Relaxed crystal structures

LiCuO2 (C2/m), relaxed in r2SCAN:
{"group": "C2/m", "cell": {"a": 5.724, "b": 2.693, "c": 5.527, "beta": 119.16}, "sites": [["Li", "2a", 0, 0, 0], ["Cu", "2c", 0, 0, 0.5], ["O", "4i", 0.4233, 0, 0.2492]]}

LiTlO2 (I41/amd), relaxed in r2SCAN:
{"group": "I4_1/amd", "origin": 1, "cell": {"a": 4.567, "c": 9.164}, "sites": [["Tl", "4a", 0, 0, 0], ["Li", "4b", 0, 0, 0.5], ["O", "8e", 0, 0, 0.245]]}

LiTlO2 (R-3m), relaxed in r2SCAN:
{"group": "R-3m", "cell": {"a": 3.293, "c": 15.213}, "sites": [["Li", "3a", 0, 0, 0], ["Tl", "3b", 0, 0, 0.5], ["O", "6c", 0, 0, 0.2506]]}

NaLiCu2O4 (P-1), relaxed in r2SCAN:
{"group": "P-1", "cell": {"a": 3.327, "b": 5.423, "c": 5.893, "alpha": 90.84, "beta": 118.71, "gamma": 65.88}, "sites": [["Li", "1a", 0, 0, 0], ["Na", "1c", 0, 0.5, 0], ["Cu", "1b", 0, 0, 0.5], ["Cu", "1g", 0, 0.5, 0.5], ["O", "2i", 0.8131, 0.7945, 0.2569], ["O", "2i", 0.8969, 0.2708, 0.2708]]}

LiCdInO3 (Imm2), relaxed in r2SCAN:
{"group": "Imm2", "cell": {"a": 3.231, "b": 4.411, "c": 9.914}, "sites": [["Li", "2a", 0, 0, 0], ["Cd", "2a", 0, 0, 0.3176], ["In", "2a", 0, 0, 0.6379], ["O", "2b", 0, 0.5, 0.6355], ["O", "2b", 0, 0.5, -0.0122], ["O", "2b", 0, 0.5, 0.286]]}

NaLiCu2O4 (P-1), relaxed in r2SCAN:
{"group": "P-1", "cell": {"a": 3.326, "b": 5.434, "c": 5.225, "alpha": 105.48, "beta": 96.04, "gamma": 65.83}, "sites": [["Li", "1a", 0, 0, 0], ["Na", "1c", 0, 0.5, 0], ["Cu", "2i", 0.4967, 0.2506, 0.5016], ["O", "2i", 0.5799, 0.9224, 0.2601], ["O", "2i", 0.6152, 0.4077, 0.2683]]}

LiTlCdO3 (Imm2), relaxed in r2SCAN:
{"group": "Imm2", "cell": {"a": 3.299, "b": 4.588, "c": 9.804}, "sites": [["Li", "2a", 0, 0, 0], ["Cd", "2a", 0, 0, 0.3261], ["Tl", "2a", 0, 0, 0.6537], ["O", "2b", 0, 0.5, 0.6525], ["O", "2b", 0, 0.5, -0.0066], ["O", "2b", 0, 0.5, 0.3159]]}

LiTlCdO3 (Pmn21), relaxed in r2SCAN:
{"group": "Pmn2_1", "cell": {"a": 4.589, "b": 3.31, "c": 9.792}, "sites": [["Li", "2a", 0, 0.3213, 0], ["Cd", "2a", 0, 0.2475, 0.3293], ["Tl", "2a", 0, 0.2282, 0.6574], ["O", "2a", 0, 0.7509, 0.1579], ["O", "2a", 0, 0.7436, 0.4972], ["O", "2a", 0, 0.711, 0.8202]]}

NaLiCu2O4 (P-1), relaxed in PBEsol:
{"group": "P-1", "cell": {"a": 3.358, "b": 5.445, "c": 5.212, "alpha": 105.63, "beta": 95.62, "gamma": 65.94}, "sites": [["Li", "1a", 0, 0, 0], ["Na", "1c", 0, 0.5, 0], ["Cu", "2i", 0.4971, 0.2505, 0.502], ["O", "2i", 0.5676, 0.9246, 0.2579], ["O", "2i", 0.6049, 0.4093, 0.2661]]}
